Relaxed structures from a DFT study of O at the coincidence interface of Cu(111) with N-terminated TiN(111)

They can include metastable forms and reference structures, such as a clean host or a free molecule. Learned potentials proposed many of the starting structures, and made any amorphous part.

A slab (Cu84N36OTi27), relaxed in r2SCAN with the first 30 atoms held:
148
Lattice="7.5849 4.3791 0 -7.5849 4.3791 0 0 0 34.14" pbc="T T F"
Ti -0.851 1.46 12.562
Ti -3.37 2.925 12.562
Ti 1.687 2.925 12.562
Ti -5.908 4.39 12.562
Ti -0.851 4.39 12.562
Ti 4.206 4.39 12.562
Ti -3.38 5.839 12.562
Ti 1.677 5.839 12.562
Ti -0.842 7.304 12.562
N -5.062 2.925 13.506
N -0.005 2.925 13.506
N 5.052 2.925 13.506
N -0.005 0.006 13.638
N -2.534 1.465 13.649
N 2.523 1.465 13.649
N -2.534 4.385 13.638
N 2.523 4.385 13.638
N -0.005 5.844 13.649
Cu -1.256 0.756 15.253
Cu -2.558 2.927 15.253
Cu 2.499 2.927 15.253
Cu -6.316 5.093 15.253
Cu -3.784 5.134 15.253
Cu -1.259 5.093 15.253
Cu 1.273 5.135 15.253
Cu 3.798 5.093 15.253
Cu -0.029 7.306 15.253
Cu -5.062 2.925 15.401
Cu -0.005 2.925 15.401
Cu 5.052 2.925 15.401
O -4.221 4.382 3.796
Ti -4.22 4.385 5.413
N 2.488 1.525 6.354
N -2.465 4.385 6.354
N 2.489 7.245 6.355
N -0.007 2.922 6.53
N 5.055 2.933 6.503
N 2.527 4.385 6.531
N 7.571 4.385 6.503
N -0.007 5.848 6.531
N 5.055 5.837 6.503
Ti 0.901 1.446 7.256
Ti 3.35 2.86 7.256
Ti -1.74 2.971 7.256
Ti 0.837 4.385 7.318
Ti 5.894 4.385 7.312
Ti -1.74 5.8 7.256
Ti 3.351 5.91 7.257
Ti 0.901 7.324 7.257
N 1.69 2.909 8.845
N -0.866 4.385 8.845
N 1.689 5.859 8.846
N -0.852 1.458 8.896
N -3.355 2.889 8.909
N -5.946 4.384 8.909
N 4.217 4.385 8.897
N -3.355 5.88 8.909
N -0.852 7.311 8.896
Ti -5.049 2.944 9.92
Ti -2.557 4.383 9.918
Ti -5.049 5.822 9.918
Ti -0.006 0.005 9.985
Ti -2.532 1.463 9.985
Ti -0.01 2.913 9.98
Ti 5.053 2.925 9.985
Ti 2.536 4.383 9.98
Ti -0.011 5.854 9.981
N 0.841 1.469 11.239
N -1.688 2.929 11.238
N 3.36 2.925 11.239
N -4.218 4.385 11.224
N 0.838 4.384 11.225
N -1.686 5.839 11.239
N 3.361 5.842 11.239
N 0.839 7.297 11.238
N 5.895 4.386 11.262
Cu -0.007 0.009 17.308
Cu -2.535 4.389 17.307
Cu 2.521 4.389 17.307
Cu -1.283 2.2 17.353
Cu 1.263 2.189 17.354
Cu 3.773 2.199 17.353
Cu -5.057 4.399 17.352
Cu 0 4.399 17.353
Cu 5.057 4.399 17.353
Cu -1.265 6.568 17.354
Cu 1.245 6.578 17.353
Cu 3.792 6.568 17.354
Cu -2.538 1.473 19.422
Cu -0.01 1.468 19.408
Cu 2.519 1.473 19.422
Cu -6.333 3.665 19.408
Cu -3.797 3.664 19.408
Cu -1.277 3.665 19.408
Cu 1.26 3.664 19.408
Cu 3.78 3.665 19.407
Cu 6.316 3.664 19.408
Cu -2.539 5.847 19.408
Cu 2.518 5.847 19.408
Cu -0.01 5.852 19.422
Cu -1.273 0.746 21.48
Cu 1.253 0.746 21.48
Cu -5.066 2.936 21.471
Cu -2.538 2.937 21.479
Cu -0.009 2.937 21.471
Cu 2.519 2.937 21.479
Cu 5.047 2.936 21.471
Cu -3.801 5.126 21.48
Cu -1.275 5.125 21.48
Cu 1.255 5.126 21.479
Cu 3.782 5.125 21.48
Cu -0.01 7.316 21.479
Cu -0.012 0.019 23.544
Cu -3.804 2.209 23.542
Cu -1.275 2.209 23.542
Cu 1.252 2.209 23.542
Cu 3.782 2.209 23.542
Cu -5.068 4.398 23.542
Cu -2.54 4.398 23.544
Cu -0.011 4.398 23.542
Cu 2.516 4.398 23.544
Cu 5.045 4.398 23.542
Cu -1.276 6.588 23.542
Cu 1.254 6.589 23.542
Cu -2.538 1.483 25.601
Cu -0.01 1.483 25.602
Cu 2.519 1.483 25.601
Cu -6.33 3.672 25.602
Cu -3.802 3.672 25.602
Cu -1.274 3.672 25.602
Cu 1.254 3.672 25.602
Cu 3.783 3.672 25.602
Cu 6.311 3.672 25.602
Cu -2.538 5.862 25.602
Cu -0.01 5.862 25.601
Cu 2.518 5.862 25.602
Cu -1.277 0.753 27.643
Cu 1.252 0.753 27.643
Cu -5.069 2.942 27.644
Cu -2.541 2.942 27.643
Cu -0.012 2.943 27.643
Cu 2.516 2.942 27.643
Cu 5.044 2.942 27.643
Cu -3.805 5.132 27.643
Cu -1.277 5.132 27.643
Cu 1.252 5.132 27.643
Cu 3.78 5.132 27.643
Cu -0.012 7.322 27.643
